Relaxed structures from a DFT study of gaseous TaF5(NCMe); name: (acetonitrile)pentafluorotantalum

They can include metastable forms and fragments. An ion may have rearranged or come apart. Learned potentials proposed many of the starting structures.

The neutral form of TaF5(NCMe) (2 C, 5 F, 3 H, 1 N and 1 Ta atoms, singlet), relaxed in ωB97X-D3(BJ):
12
pbc="F F F"
Ta 1.211 -0.196 1.75
F 0.027 1.113 2.42
F 2.084 -1.454 0.647
F -0.074 -1.513 2.169
F 2.181 1.176 0.891
F 2.281 -0.379 3.252
C -1.562 0.252 -2.263
C -0.749 0.126 -1.063
N -0.111 0.027 -0.124
H -2.058 1.223 -2.261
H -0.92 0.168 -3.141
H -2.309 -0.543 -2.276

The cation of TaF5(NCMe) (2 C, 5 F, 3 H, 1 N and 1 Ta atoms, charge +1, doublet), relaxed in ωB97X-D3(BJ):
12
pbc="F F F"
Ta 1.64 0.672 1.352
F 1.196 2.111 0.329
F 3.161 1.307 2.099
F 0.642 0.422 2.848
F -0.286 -0.111 0.484
F 2.299 -0.837 0.577
C -1.901 -0.737 -1.227
C -0.525 -0.282 -0.961
N 0.478 -0.003 -1.621
H -2.608 0 -0.839
H -2.066 -1.699 -0.738
H -2.029 -0.842 -2.304

The anion of TaF5(NCMe) (2 C, 5 F, 3 H, 1 N and 1 Ta atoms, charge -1, doublet), relaxed in ωB97X-D3(BJ):
12
pbc="F F F"
Ta 1.616 -0.214 0.833
F 0.639 0.744 2.192
F 2.746 -1.168 -0.395
F 0.941 -1.867 1.518
F 2.112 1.445 0.019
F 3.108 -0.191 2.041
C -2.304 0.326 -1.137
C -0.91 -0.238 -1.232
N 0.009 -0.224 -0.452
H -3.033 -0.475 -1.284
H -2.472 0.807 -0.166
H -2.453 1.054 -1.938

The neutral form of TaF4(NCMe) (2 C, 4 F, 3 H, 1 N and 1 Ta atoms, doublet), relaxed in ωB97X-D3(BJ):
11
pbc="F F F"
Ta 1.857 -0.745 1.136
F 1.808 -2.126 -0.154
F 2.115 1.085 1.529
F 0.431 -1.228 2.315
F 3.627 -1.186 1.652
C -2.03 0.861 -1.337
C -0.882 0.385 -0.58
N 0.022 0.012 0.012
H -2.273 1.876 -1.02
H -2.883 0.207 -1.151
H -1.792 0.859 -2.402

The cation of TaF4(NCMe) (2 C, 4 F, 3 H, 1 N and 1 Ta atoms, charge +1, singlet), relaxed in ωB97X-D3(BJ):
11
pbc="F F F"
Ta 1.796 -0.749 1.14
F 1.979 -1.864 -0.294
F 2.366 0.977 0.974
F 0.537 -1.143 2.404
F 3.233 -1.36 2.083
C -2.048 0.854 -1.3
C -0.89 0.375 -0.574
N 0.025 -0.004 0.001
H -2.515 1.662 -0.732
H -2.755 0.031 -1.426
H -1.728 1.223 -2.277

The anion of TaF4(NCMe) (2 C, 4 F, 3 H, 1 N and 1 Ta atoms, charge -1, singlet), relaxed in ωB97X-D3(BJ):
11
pbc="F F F"
Ta 1.252 -0.679 1.044
F 1.231 -2.594 1.07
F 2.244 0.927 1.381
F 1.087 -0.762 2.975
F 2.399 -0.907 -0.508
C -1.537 0.865 -1.347
C -1.57 0.186 0.013
N -0.396 -0.161 0.423
H -1.976 1.863 -1.238
H -2.201 0.316 -2.024
H -0.533 0.945 -1.788
